Relaxed structures: Al3Sc(111) on Zr-ended Zr2SnC(0001) (211 MAX structure)

The metal film is strained to fit the substrate, and the learned potential PET-MAD placed it. DFT then relaxed the substrate's upper half and the film's two nearest planes, with the rest of the film rigid.

The substrate's slab alone (26 C, 26 Sn and 52 Zr atoms), relaxed in r2SCAN+rVV10:
104
Lattice="3.3655 -11.6585 0 11.7793 -2.9146 0 0 0 33.0321" pbc="T T F"
Sn 8.414 -12.629 5.5
Sn 11.779 -12.629 5.5
Sn 3.365 -9.714 5.5
Sn 6.731 -9.714 5.5
Sn 10.096 -9.714 5.5
Sn 13.462 -9.714 5.5
Sn 5.048 -6.799 5.5
Sn 8.414 -6.799 5.5
Sn 11.779 -6.799 5.5
Sn 3.365 -3.885 5.5
Sn 6.731 -3.885 5.5
Sn 10.096 -3.885 5.5
Sn 1.682 -0.97 5.5
Zr 13.462 -13.602 8.073
Zr 5.048 -10.687 8.073
Zr 8.414 -10.687 8.073
Zr 11.78 -10.687 8.073
Zr 3.366 -7.773 8.073
Zr 6.731 -7.773 8.073
Zr 10.097 -7.773 8.073
Zr 1.683 -4.858 8.073
Zr 5.048 -4.858 8.073
Zr 8.414 -4.858 8.073
Zr 11.78 -4.858 8.073
Zr 3.366 -1.944 8.073
Zr 6.731 -1.944 8.073
C 6.731 -11.658 9.316
C 10.097 -11.658 9.316
C 13.462 -11.658 9.316
C 5.048 -8.744 9.316
C 8.414 -8.744 9.316
C 11.779 -8.744 9.316
C 3.365 -5.829 9.316
C 6.731 -5.829 9.316
C 10.097 -5.829 9.316
C 1.683 -2.914 9.316
C 5.048 -2.914 9.316
C 8.414 -2.914 9.316
C 0 0 9.316
Zr 8.414 -12.63 10.563
Zr 11.779 -12.63 10.563
Zr 3.366 -9.715 10.563
Zr 6.731 -9.715 10.563
Zr 10.097 -9.715 10.563
Zr 13.462 -9.715 10.563
Zr 5.048 -6.801 10.563
Zr 8.414 -6.801 10.563
Zr 11.779 -6.801 10.563
Zr 3.365 -3.886 10.563
Zr 6.731 -3.886 10.563
Zr 10.097 -3.886 10.563
Zr 1.683 -0.971 10.563
Sn 13.462 -13.601 12.969
Sn 5.048 -10.687 12.969
Sn 8.414 -10.687 12.969
Sn 11.779 -10.687 12.969
Sn 3.366 -7.772 12.969
Sn 6.731 -7.772 12.969
Sn 10.097 -7.772 12.969
Sn 1.683 -4.858 12.969
Sn 5.048 -4.858 12.969
Sn 8.414 -4.858 12.969
Sn 11.779 -4.858 12.969
Sn 3.366 -1.943 12.969
Sn 6.731 -1.943 12.969
Zr 8.412 -12.634 15.391
Zr 11.778 -12.634 15.391
Zr 3.364 -9.72 15.391
Zr 6.73 -9.72 15.391
Zr 10.095 -9.72 15.391
Zr 13.461 -9.72 15.391
Zr 5.047 -6.805 15.391
Zr 8.412 -6.805 15.391
Zr 11.778 -6.805 15.391
Zr 3.364 -3.89 15.391
Zr 6.73 -3.89 15.391
Zr 10.095 -3.89 15.391
Zr 1.681 -0.976 15.391
C 6.729 -11.663 16.645
C 10.095 -11.663 16.645
C 13.461 -11.663 16.645
C 5.047 -8.748 16.645
C 8.412 -8.748 16.645
C 11.778 -8.748 16.645
C 3.364 -5.834 16.645
C 6.729 -5.834 16.645
C 10.095 -5.834 16.645
C 1.681 -2.919 16.645
C 5.047 -2.919 16.645
C 8.412 -2.919 16.645
C 11.778 -2.919 16.645
Zr 13.46 -13.606 17.868
Zr 5.047 -10.691 17.868
Zr 8.412 -10.691 17.868
Zr 11.778 -10.691 17.868
Zr 3.364 -7.777 17.868
Zr 6.729 -7.777 17.868
Zr 10.095 -7.777 17.868
Zr 1.681 -4.862 17.868
Zr 5.047 -4.862 17.868
Zr 8.412 -4.862 17.868
Zr 11.778 -4.862 17.868
Zr 3.364 -1.947 17.868
Zr 6.729 -1.947 17.868

The strained film alone (48 Al and 16 Sc atoms), relaxed in r2SCAN+rVV10:
64
Lattice="3.3655 -11.6585 0 11.7793 -2.9146 0 0 0 33.0321" pbc="T T F"
Al 11.802 -12.52 20.123
Al 8.987 -11.822 20.122
Al 5.912 -11.063 20.123
Al 3.098 -10.365 20.122
Al 8.11 -8.78 20.123
Al 2.22 -7.323 20.123
Al 10.119 -6.691 20.123
Al 7.304 -5.993 20.122
Al 4.23 -5.233 20.123
Al 1.415 -4.536 20.122
Al 6.427 -2.951 20.123
Al 0.538 -1.494 20.123
Sc 11.037 -9.585 20.237
Sc 5.147 -8.127 20.237
Sc 9.354 -3.756 20.237
Sc 3.464 -2.298 20.237
Sc 13.56 -12.013 22.499
Al 10.603 -11.338 22.495
Sc 7.67 -10.555 22.499
Al 4.713 -9.88 22.495
Al 12.77 -9.083 22.495
Al 9.736 -8.333 22.495
Al 6.88 -7.626 22.495
Al 3.846 -6.875 22.495
Sc 11.877 -6.183 22.499
Al 8.92 -5.508 22.495
Sc 5.988 -4.726 22.499
Al 3.03 -4.051 22.495
Al 11.087 -3.254 22.495
Al 8.053 -2.503 22.495
Al 5.198 -1.797 22.495
Al 2.163 -1.046 22.495
Al 13.139 -13.713 24.849
Sc 10.195 -12.984 24.849
Al 7.25 -12.256 24.849
Sc 4.305 -11.527 24.849
Al 12.298 -10.798 24.849
Al 9.353 -10.07 24.849
Al 6.408 -9.341 24.849
Al 3.464 -8.612 24.849
Al 11.457 -7.884 24.849
Sc 8.512 -7.155 24.849
Al 5.567 -6.426 24.849
Sc 2.622 -5.698 24.849
Al 10.615 -4.969 24.849
Al 7.67 -4.24 24.849
Al 4.726 -3.512 24.849
Al 1.781 -2.783 24.849
Al 11.877 -12.498 27.205
Al 8.932 -11.77 27.205
Al 5.988 -11.041 27.205
Al 3.043 -10.312 27.205
Sc 11.036 -9.584 27.205
Al 8.091 -8.855 27.205
Sc 5.146 -8.126 27.205
Al 2.201 -7.398 27.205
Al 10.195 -6.669 27.205
Al 7.25 -5.94 27.205
Al 4.305 -5.212 27.205
Al 1.36 -4.483 27.205
Sc 9.353 -3.755 27.205
Al 6.408 -3.026 27.205
Sc 3.464 -2.297 27.205
Al 0.519 -1.569 27.205
